Relaxed structures: amorphous Si53Al34Y13 oxynitride with 40% N

A learned potential made each cell by melting and quenching, and DFT then relaxed it at 0 K.

A cell of the glass, with its volume free (Al14N24O36Si21Y6), relaxed in r2SCAN+rVV10:
101
Lattice="10.5436 0 0 0 10.5436 0 0 0 10.5436" pbc="T T T"
N 1.647 1.438 0.139
Si 1.525 5.917 0.215
O 9.339 2.001 0.269
N 5.08 4.857 0.271
O 9.666 9.924 0.579
Y 5.469 10.26 0.596
N 1.767 9.196 0.759
N 7.462 3.519 0.963
Y 8.895 5.824 1.131
Si 6.123 4.39 1.606
O 3.797 1.371 1.655
Si 2.139 1.422 1.793
Al 8.909 2.673 1.798
N 1.42 5.56 1.859
O 8.3 7.839 1.953
O 9.955 4.03 2.234
Al 9.412 9.271 2.205
O 5.686 8.782 2.324
O 6.046 1.16 2.445
O 1.884 2.908 2.35
O 7.026 5.499 2.506
Si 1.69 9.148 2.492
Si 4.747 2.053 2.826
N 5.064 3.694 2.754
N 1.724 0.281 2.981
Si 0.994 4.145 2.966
Si 2.357 6.417 2.97
Si 7.148 8.512 2.952
N 2.832 7.983 3.117
O 8.004 9.95 3.093
N 0.203 8.498 3.188
O 8.656 1.849 3.29
Al 7.165 0.902 3.818
N 2.413 5.081 4.006
Al 4.175 4.609 4.077
O 4.953 6.159 4.09
O 10.127 5.891 4.246
Al 6.699 6.024 4.228
O 3.982 2.005 4.338
N 0.553 3.417 4.54
N 6.994 7.804 4.465
Y 4.659 8.372 4.475
Si 10.443 7.482 4.572
Y 8.804 3.545 4.736
O 5.766 10.473 4.698
Y 1.675 1.569 4.893
O 6.79 2.31 4.929
Al 1.007 5.014 5.4
O 7.388 5.041 5.497
O 1.274 6.988 5.482
Al 5.219 2.419 5.666
O 9.524 8.124 5.691
O 4.559 4.121 5.844
Al 7.845 8.311 6.08
O 0.26 0.243 6.337
Si 6.018 10.475 6.348
N 7.669 10.145 6.45
O 9.164 2.329 6.597
N 3.804 6.875 6.615
O 2.186 9.035 6.691
O 5.085 9.168 6.699
Si 2.193 7.435 6.778
Al 9.105 0.55 6.926
N 2.141 4.666 6.888
Si 3.75 5.158 6.925
N 5.225 1.28 7.102
O 2.605 0.925 7.151
N 10.092 4.796 7.305
Si 1.434 10.305 7.368
N 7.046 7.312 7.455
Al 5.243 7.692 7.62
Si 9.884 3.171 7.835
Y 7.554 5.116 7.759
Si 1.039 5.224 8.061
O 1.35 6.88 8.087
Si 3.935 1.133 8.219
N 4.588 5.127 8.413
N 0.636 2.34 8.501
O 9.151 0.593 8.676
O 8.627 3.354 8.896
N 1.029 10.013 8.977
N 3.58 2.673 9.064
O 6.323 3.147 9.096
O 9.176 8.554 9.121
Al 7.635 7.695 9.178
Si 4.871 3.767 9.418
O 5.046 7.545 9.381
Si 1.89 2.877 9.503
N 3.846 10.487 9.451
N 1.414 4.579 9.682
Al 10.501 1.093 9.763
O 7.874 6.075 9.814
Al 8.298 10.109 9.832
Si 4.419 6.157 9.869
Al 0.175 8.653 10.049
Si 7.674 2.566 10.058
O 6.945 9.035 10.125
Si 2.303 10.286 10.125
O 7.122 0.995 10.226
O 2.973 6.595 10.467
O 0.22 6.903 10.537

A cell of the glass, with its volume free (Al14N25O37Si23Y5), relaxed in r2SCAN+rVV10:
104
Lattice="10.7862 0 0 0 10.7862 0 0 0 10.7862" pbc="T T T"
Al 0.715 6.464 0.379
O 6.836 1.002 0.54
O 0.986 2.164 0.509
O 4.695 9.563 0.465
O 2.95 4.223 0.641
O 0.863 10.513 0.721
O 7.92 3.614 0.835
N 9.83 5.826 0.758
Si 8.144 0.119 0.857
O 7.787 7.791 0.922
N 9.351 1.223 1.198
Al 1.557 9.024 1.311
Y 3.069 1.964 1.408
O 5.108 2.759 1.358
Si 0.234 1.061 1.456
N 1.631 6.179 1.95
Si 8.701 2.677 1.957
Al 6.067 1.447 2.089
Si 2.828 5.031 2.105
O 0.197 8.243 2.083
Si 4.585 9.494 2.075
O 7.825 9.989 2.151
Y 6.182 4.447 2.268
Si 9.675 5.242 2.297
Si 7.393 8.42 2.367
N 10.087 3.604 2.525
N 2.988 8.999 2.486
N 4.303 5.64 2.588
N 5.709 8.263 2.661
N 4.816 0.282 2.778
O 8.16 5.323 2.983
N 0.662 1.327 3.078
N 7.434 2.332 3.084
Si 0.834 7.148 3.109
N 2.309 3.725 3.195
Si 0.701 3.023 3.369
Si 4.99 6.89 3.489
N 8.377 7.776 3.637
O 10.471 6.04 3.677
Si 2.874 8.575 4.165
Si 7.819 6.287 4.326
O 5.418 3.497 4.35
N 6.169 6.067 4.407
Al 3.627 3.398 4.541
N 1.387 7.854 4.54
Al 4.398 0.379 4.612
O 3.988 7.474 4.601
O 10.129 10.085 4.552
Si 9.02 8.922 4.74
Al 10.512 1.014 4.787
Al 6.997 2.487 4.92
O 0.203 2.912 4.961
O 7.604 9.67 4.973
N 3.328 1.743 5.075
O 3.261 9.839 5.13
O 6.048 0.899 5.432
Al 10.319 6.362 5.597
Al 5.553 4.895 5.726
N 8.591 1.406 5.822
N 8.575 5.78 5.77
O 9.825 8.074 5.925
Si 7.426 0.113 5.974
O 1.006 0.609 6.041
O 3.875 4.363 6.123
O 6.954 3.806 6.312
Si 2.391 1.439 6.394
Y 0.913 9.227 6.386
Al 0.385 3.636 6.58
N 0.632 5.413 6.647
Si 7.678 5.16 7.079
N 1.894 2.827 7.28
O 6.144 5.89 7.283
O 7.529 10.22 7.401
Si 9.057 1.763 7.51
O 9.758 3.204 7.462
O 3.202 0.673 7.609
Si 3.286 3.782 7.618
O 1.592 7.493 7.884
Si 1.39 5.869 8.062
O 10.055 0.698 8.191
N 2.852 5.14 8.537
O 7.74 1.823 8.56
O 8.239 4.98 8.625
O 1.572 9.767 8.647
N 4.417 2.952 8.681
Al 7.16 0.152 8.906
Si 4.147 1.223 8.868
Al 5.426 6.747 8.934
N 3.948 8.143 9.011
N 5.365 0.074 9.053
Si 2.299 8.395 9.085
Y 1.082 0.991 9.32
O 0.42 5.774 9.43
O 9.051 7.514 9.4
N 6.418 8.266 9.399
Si 5.054 9.268 9.67
Y 6.678 3.448 9.812
Al 9.397 5.838 9.753
Al 3.885 4.554 9.968
N 5.513 5.308 10.101
O 3.171 1.137 10.182
Si 7.884 8.283 10.158
O 8.226 10 10.231
O 1.64 7.968 10.582

A cell of the glass, with its volume free (Al14N23O36Si21Y5), relaxed in r2SCAN+rVV10:
99
Lattice="10.4926 0 0 0 10.4926 0 0 0 10.4926" pbc="T T T"
Al 2.605 9.943 0.122
N 1.089 0.493 0.346
O 4.69 1.602 0.301
O 9.833 6.98 0.279
N 7.219 9.007 0.325
O 1.654 8.296 0.523
N 9.043 4.502 0.553
Al 7.176 5.29 0.615
O 4.009 6.69 0.78
Al 4.036 4.967 1.106
N 5.772 4.179 1.312
Si 0.325 7.78 1.299
Y 5.136 8.459 1.386
O 2.428 4.476 1.554
Si 7.982 8.348 1.74
N 3.618 10.125 1.725
Si 4.137 1.306 1.804
Si 1.191 1.366 1.776
Si 9.051 3.275 1.831
Al 9.421 5.784 1.864
N 7.673 6.584 1.954
O 2.655 2.017 2.129
N 10.345 2.255 2.057
N 9.698 8.704 2.232
N 7.705 2.359 2.284
N 0.602 6.461 2.504
Si 6.255 3.184 2.731
Si 1.825 5.091 2.907
O 1.158 0.217 3.037
Y 9.076 0.593 3.006
N 5.183 1.856 3.006
N 7.059 9.114 3.025
N 9.085 4.491 3.201
Al 2.69 9.682 3.386
N 3.253 5.792 3.544
O 4.039 8.37 3.673
Al 7.667 5.65 3.762
Al 10.36 7.612 3.867
N 1.22 3.987 4.017
N 6.215 4.511 3.961
Si 10.108 3.774 4.383
Si 3.153 7.213 4.432
Y 5.508 0.159 4.456
Al 4.501 4.785 4.517
Si 7.78 8.566 4.507
O 3.396 0.262 4.584
Y 1.89 1.841 4.644
N 8.669 7.114 4.627
N 1.618 8.168 4.581
O 9.858 2.15 4.795
O 8.749 9.843 4.895
O 3.922 3.268 5.236
O 6.47 8.549 5.519
O 0.824 0.071 5.772
O 9.79 4.529 5.782
O 3.945 6.446 5.754
O 6.902 1.184 5.971
Si 1.302 9.051 6.115
Y 9.291 0.777 6.458
Si 3.733 3.019 6.813
O 2.491 1.879 6.893
O 0.027 8.378 6.863
O 7.549 4.935 7.04
O 2.635 8.893 6.988
Si 9.113 4.541 7.21
Si 6.286 8.643 7.15
Si 6.129 1.023 7.402
O 2.937 4.294 7.358
Si 4.256 6.295 7.372
N 5.325 10.039 7.39
O 4.975 2.221 7.54
O 5.221 5.008 7.52
Al 9.253 7.439 7.515
O 5.227 7.555 7.672
O 9.05 2.948 7.779
N 7.803 8.568 7.919
Al 3.744 9.535 8.133
N 9.714 5.782 8.152
O 0.377 0.906 8.277
Si 1.884 1.586 8.4
Si 6.604 4.857 8.362
O 3.122 6.435 8.477
N 7.44 0.76 8.568
O 2.876 0.405 8.958
Si 8.094 2.301 9.021
Al 2.511 4.516 9.057
O 1.701 2.934 9.217
N 6.814 3.362 9.204
Si 7.854 9.579 9.351
O 6.761 5.951 9.539
O 9.475 9.745 9.614
O 3.675 8.739 9.741
Si 10.286 0.633 9.823
Al 10.213 5.498 9.85
O 4.025 4.236 9.931
O 1.476 5.673 9.968
O 9.208 1.827 10.121
Al 2.759 7.118 10.065
Al 5.34 3.113 10.295

A cell of the glass, with its volume free (Al13N24O35Si22Y5), relaxed in r2SCAN+rVV10:
99
Lattice="10.5519 0 0 0 10.5519 0 0 0 10.5519" pbc="T T T"
N 1.245 7.648 0.017
Al 4.139 10.478 0.148
N 6.469 3.316 0.197
O 7.214 6.349 0.276
O 5.868 10.474 0.496
N 3.631 4.081 0.738
O 3.134 9.217 0.672
Al 4.757 2.619 0.816
Al 10.016 3.691 0.848
O 3.671 6.698 0.863
Si 7.768 7.73 0.896
Al 9.902 0.616 1.015
N 9.54 7.423 1.026
O 3.654 1.257 1.137
N 8.115 0.971 1.294
O 0.276 2.152 1.331
Si 0.536 8.511 1.342
Si 3.979 5.373 1.749
Si 6.977 10.371 1.766
Al 6.583 4.101 1.911
N 0.369 10.026 2.046
O 8.409 3.941 2.053
N 7.17 8.694 2.167
O 5.578 2.663 2.439
Y 1.984 1.113 2.507
N 5.467 5.401 2.539
Al 10.248 6.444 2.537
O 1.044 7.557 2.642
N 0.127 4.651 2.757
O 2.9 5.244 3.069
O 6.351 0.176 3.259
Si 9.226 3.932 3.497
Si 1.611 4.422 3.735
O 9.261 7.217 3.758
Al 5.69 1.722 3.885
Al 6.302 8.885 3.864
O 9.524 2.574 4.224
N 1.87 2.787 4.225
O 4.538 8.908 4.15
Y 0.302 8.908 4.301
O 8.353 4.936 4.449
O 2.061 10.2 4.43
N 4.118 1.129 4.635
Y 4.771 5.682 4.605
O 6.7 7.108 4.687
Si 8.259 6.51 4.816
O 6.704 2.773 4.877
Si 3.642 10.044 4.928
O 1.329 5.343 5.037
Si 3.237 2.477 5.309
O 9.501 10.241 5.332
O 4.144 3.811 5.351
O 6.998 9.437 5.495
Y 0.162 1.687 5.684
N 0.784 7.817 6.136
Si 1.641 6.357 6.277
Si 8.192 10.296 6.286
Si 6.904 2.534 6.45
O 3.283 6.353 6.434
N 8.621 6.947 6.385
O 8.144 1.389 6.506
O 3.696 9.479 6.486
Al 7.103 7.937 6.706
N 2.65 1.941 6.907
O 5.588 1.85 7
Si 10.113 7.162 7.175
O 5.95 6.848 7.433
O 7.617 3.573 7.507
N 0.613 5.855 7.56
O 10.214 0.621 7.659
N 0.003 3.092 7.764
N 7.828 9.433 7.76
Al 4.296 6.54 7.89
Al 4.243 1.516 7.962
Si 3.374 9.313 8.075
Si 1.626 2.524 8.162
Al 8.926 2.122 8.281
O 1.798 9.663 8.288
Si 0.486 4.572 8.598
Si 0.647 0.081 8.841
N 2.089 4.01 8.849
N 9.644 7.635 8.774
N 4.505 10.417 8.835
O 4.615 5.091 8.863
N 3.559 7.824 8.887
N 7.492 1.197 9.11
Si 8.9 9.129 9.118
Y 6.877 4.982 9.17
Al 6.481 10.286 9.19
O 1.531 1.373 9.341
O 4.216 2.55 9.384
Si 3.566 4.053 9.622
N 10.043 10.106 9.96
O 9.036 2.847 10.094
N 10.309 5.098 10.08
Si 10.377 6.815 10.108
O 7.618 8.85 10.153
Si 7.62 2.041 10.547
Si 2.937 7.782 10.481

A cell of the glass, with its volume free (Al14N24O36Si21Y6), relaxed in r2SCAN+rVV10:
101
Lattice="10.6611 0 0 0 10.6611 0 0 0 10.6611" pbc="T T T"
Al 4.921 9.085 0.22
N 9.924 5.268 0.286
Al 10.317 10.412 0.307
Al 6.343 4.738 0.451
O 8.881 9.381 0.594
N 0.946 3.276 0.749
Al 8.108 1.977 0.798
Si 3.115 0.647 1.004
N 7.702 3.659 1.003
Al 7.334 9.971 0.996
N 7.437 6.23 1.142
N 3.695 9.775 1.298
O 1.431 0.499 1.365
N 4.875 4.389 1.368
Si 8.656 4.973 1.41
O 6.253 8.669 1.519
N 9.787 1.262 1.572
Si 0.696 1.979 1.696
O 2.724 6.606 1.652
Y 1.788 8.52 1.695
Y 0.979 5.243 2.026
N 7.34 0.748 2.141
N 3.801 1.74 2.057
Al 4.154 5.822 2.164
O 10.658 7.293 2.239
Si 6.797 7.299 2.29
Si 4.355 3.241 2.437
Si 8.836 0.809 2.954
N 9.351 5.007 3.023
O 5.427 6.695 3.037
O 1.213 2.364 3.233
O 3.24 4.417 3.155
Y 5.308 0.501 3.353
Al 9.555 6.801 3.522
N 7.901 7.759 3.466
O 9.34 10.149 3.726
O 5.173 2.802 3.819
O 2.145 8.591 4.006
O 9.122 2.022 4.1
O 4.846 9.183 4.237
Al 8.773 3.879 4.289
O 1.277 5.514 4.313
Si 8.682 8.861 4.518
Si 1.882 1.738 4.565
Si 2.697 4.845 4.659
Si 3.319 9.452 4.722
N 2.944 0.45 4.837
O 7.197 3.887 4.895
Si 6.085 2.765 5.235
N 9.892 7.75 5.155
N 6.516 1.111 5.256
O 3.637 5.946 5.327
Y 5.618 7.299 5.343
O 2.634 3.258 5.36
N 0.696 1.352 5.69
Si 9.794 1.897 5.706
O 9.82 3.598 5.766
Y 1.424 7.335 5.772
N 7.79 9.262 5.893
O 3.377 8.732 6.212
O 7.462 6.503 6.31
Si 7.431 0.225 6.398
N 5.138 3.331 6.534
Al 1.929 0.398 6.657
Al 8.804 7.832 6.769
N 8.831 1.194 6.854
Si 3.534 3.043 6.878
O 1.189 5.264 6.926
Al 10.342 4.403 7.282
N 3.028 1.559 7.498
O 1.348 9.635 7.491
O 9.466 5.9 7.568
O 5.123 7.286 7.618
Si 7.846 5.698 7.717
O 6.719 10.555 7.833
O 7.455 4.15 7.872
O 3.263 4.281 7.936
Al 3.722 8.385 7.929
O 2.527 7.058 8.077
O 9.767 8.499 8.147
Si 2.184 5.473 8.217
Al 5.834 3.56 8.258
Al 9.393 1.675 8.596
N 10.333 3.27 8.704
Si 3.892 0.963 8.831
Si 0.319 9.441 8.753
O 4.027 9.929 8.763
N 7.466 6.851 8.91
N 5.356 1.888 9.036
Si 5.798 6.728 9.03
O 10.468 0.33 9.216
Si 6.609 0.753 9.2
O 5.583 5.063 9.408
O 1.42 5.185 9.594
N 8.045 1.35 9.786
O 2.984 1.173 10.146
Si 0.229 4.092 10.097
O 4.886 7.534 10.103
Y 9.333 7.371 10.275
N 0.642 8.884 10.322
O 6.172 10.26 10.343

A cell of the glass, with its volume free (Al14N23O36Si21Y5), relaxed in r2SCAN+rVV10:
99
Lattice="10.6063 0 0 0 10.6063 0 0 0 10.6063" pbc="T T T"
N 0.512 3.285 0.188
O 2.48 5.081 0.298
O 9.441 5.432 0.404
N 5.411 6.871 0.47
Si 5.834 8.564 0.479
O 6.644 1.046 0.619
O 9.723 8.84 0.607
Al 2.197 3.436 0.712
Si 7.982 4.706 0.725
O 4.376 9.219 0.806
Al 10.255 1.863 0.884
O 8.335 3.086 1.019
O 5.168 4.267 1.129
Si 2.849 9.844 1.201
Y 3.081 6.852 1.285
O 7.155 8.723 1.45
Y 4.704 2.234 1.717
Si 5.64 5.674 1.723
Si 7.583 1.75 1.758
Al 8.693 9.456 1.882
N 8.893 0.719 1.965
N 7.304 5.534 2.068
O 0.696 1.157 2.161
N 2.119 8.678 2.167
O 3.377 0.375 2.29
O 2.564 3.17 2.387
O 4.588 6.15 2.905
O 0.597 6.701 2.943
N 6.62 2.159 2.989
Si 10.162 0.544 3.134
Si 0.91 8.34 3.215
N 10.096 9.393 3.265
O 9.282 4.701 3.649
Si 7.858 5.652 3.691
N 4.221 2.258 4.044
Si 2.675 2.897 3.998
Si 10.15 6.045 4.01
Al 3.442 0.473 4.124
N 8.786 7.04 4.137
Si 5.82 1.833 4.388
O 5.721 8.127 4.401
O 7.669 9.842 4.445
O 5.373 0.199 4.627
O 9.866 1.267 4.555
Al 4.992 6.56 4.63
O 2.258 4.312 4.687
N 6.573 5.39 4.748
Al 8.979 8.753 4.664
O 1.256 8.29 4.818
N 1.912 1.559 4.862
Si 6.237 9.454 5.073
O 3.215 9.846 5.385
O 0.277 5.854 5.488
O 3.55 7.132 5.473
Si 0.381 1.77 5.645
N 6.473 2.527 5.752
Si 2.589 8.371 5.803
Si 6.269 4.212 5.88
Si 1.263 4.603 5.945
O 0.216 3.362 5.992
O 4.699 4.651 6.147
O 9.472 8.929 6.296
O 6.3 9.328 6.724
Y 2.572 0.506 7.194
N 0.184 0.987 7.179
Si 3.606 4.206 7.286
O 7.152 4.192 7.334
N 2.15 5.095 7.277
Y 0.079 7.31 7.308
N 1.91 8.612 7.349
Al 9.439 10.243 7.438
Al 6.889 2.13 7.468
N 3.371 2.536 7.583
N 8.163 0.916 8.131
O 8.744 6.356 8.067
Si 5.658 8.744 8.123
O 5.658 7.125 8.198
O 4.224 9.524 8.284
Si 8.164 4.866 8.447
Al 9.753 1.928 8.544
O 9.927 9.033 8.744
N 9.411 3.754 8.774
N 5.732 1.915 8.855
N 4.254 4.57 8.869
Si 4.282 2.755 9.048
Al 2.781 8.726 8.962
Al 2.421 5.571 9.158
O 0.604 5.816 9.25
Al 6.792 0.566 9.518
Al 5.474 5.859 9.453
O 3.029 7.16 9.627
N 6.543 9.222 9.574
N 7.202 5.167 9.85
Y 8.444 7.575 9.934
O 10.15 0.891 10.009
Si 10.425 4.545 9.952
Al 0.163 9.82 10.143
N 2.015 9.869 10.264
O 3.433 2.415 10.442
